Relaxed crystal structures

TaW2 (P-3c1), relaxed in r2SCAN:
{"group": "P-3c1", "cell": {"a": 7.223, "c": 8.933}, "sites": [["Ta", "2b", 0, 0, 0], ["Ta", "6f", 0.745, 0, 0.25], ["W", "4d", "1/3", "2/3", 0.1648], ["W", "12g", 0.42, 0.3405, 0.5828]]}

TaW2 (P42/mmc), relaxed in r2SCAN:
{"group": "P4_2/mmc", "cell": {"a": 5.122, "c": 15.342}, "sites": [["W", "2c", 0, 0.5, 0], ["W", "4i", 0, 0.5, 0.336], ["W", "2e", 0, 0, 0.25], ["W", "4g", 0, 0, 0.0823], ["W", "4k", 0.2504, 0.5, 0.5], ["Ta", "8p", 0.5, 0.249, 0.3334]]}

HfTaW3Re (R3m), relaxed in r2SCAN:
{"group": "R3m", "cell": {"a": 5.3, "c": 12.917}, "sites": [["Hf", "3a", 0, 0, 0.375], ["Ta", "3a", 0, 0, 0.6266], ["Re", "3a", 0, 0, 0.0005], ["W", "9b", 0.4997, 0.5003, 0.5006]]}

HfTaW3Re (R3m), relaxed in PBEsol:
{"group": "R3m", "cell": {"a": 5.272, "c": 12.861}, "sites": [["Hf", "3a", 0, 0, 0.375], ["Ta", "3a", 0, 0, 0.6269], ["Re", "3a", 0, 0, 0.0007], ["W", "9b", 0.4998, 0.5002, 0.5007]]}

Hf2TaRe3 (R-3m), relaxed in r2SCAN:
{"group": "R-3m", "cell": {"a": 5.301, "c": 13.125}, "sites": [["Hf", "6c", 0, 0, 0.3772], ["Ta", "3a", 0, 0, 0], ["Re", "9d", 0.5, 0, 0.5]]}

LiTaRe4 (F-43m), relaxed in r2SCAN:
{"group": "F-43m", "cell": {"a": 7.28}, "sites": [["Li", "4a", 0, 0, 0], ["Ta", "4c", 0.25, 0.25, 0.25], ["Re", "16e", 0.6253, 0.6253, 0.6253]]}

Hf2TaRe3 (P4332), relaxed in r2SCAN:
{"group": "P4_332", "cell": {"a": 7.521}, "sites": [["Hf", "8c", -0.0005, -0.0005, -0.0005], ["Ta", "4b", 0.625, 0.625, 0.625], ["Re", "12d", 0.125, 0.3768, 0.8732]]}

TaVRe (Imma), relaxed in r2SCAN:
{"group": "Imma", "cell": {"a": 5.167, "b": 5.069, "c": 7.135}, "sites": [["V", "4a", 0, 0, 0], ["Re", "4d", 0.25, 0.25, 0.75], ["Ta", "4e", 0, 0.25, 0.3773]]}

TaWCr (Imma), relaxed in PBEsol:
{"group": "Imma", "cell": {"a": 5.179, "b": 4.989, "c": 7.079}, "sites": [["Cr", "4a", 0, 0, 0], ["W", "4d", 0.25, 0.25, 0.75], ["Ta", "4e", 0, 0.25, 0.3722]]}

TaW2 (P4/mmm), relaxed in r2SCAN:
{"group": "P4/mmm", "cell": {"a": 3.202, "c": 9.644}, "sites": [["W", "1a", 0, 0, 0], ["Ta", "2h", 0.5, 0.5, 0.1676], ["W", "2g", 0, 0, 0.3382], ["W", "1d", 0.5, 0.5, 0.5]]}
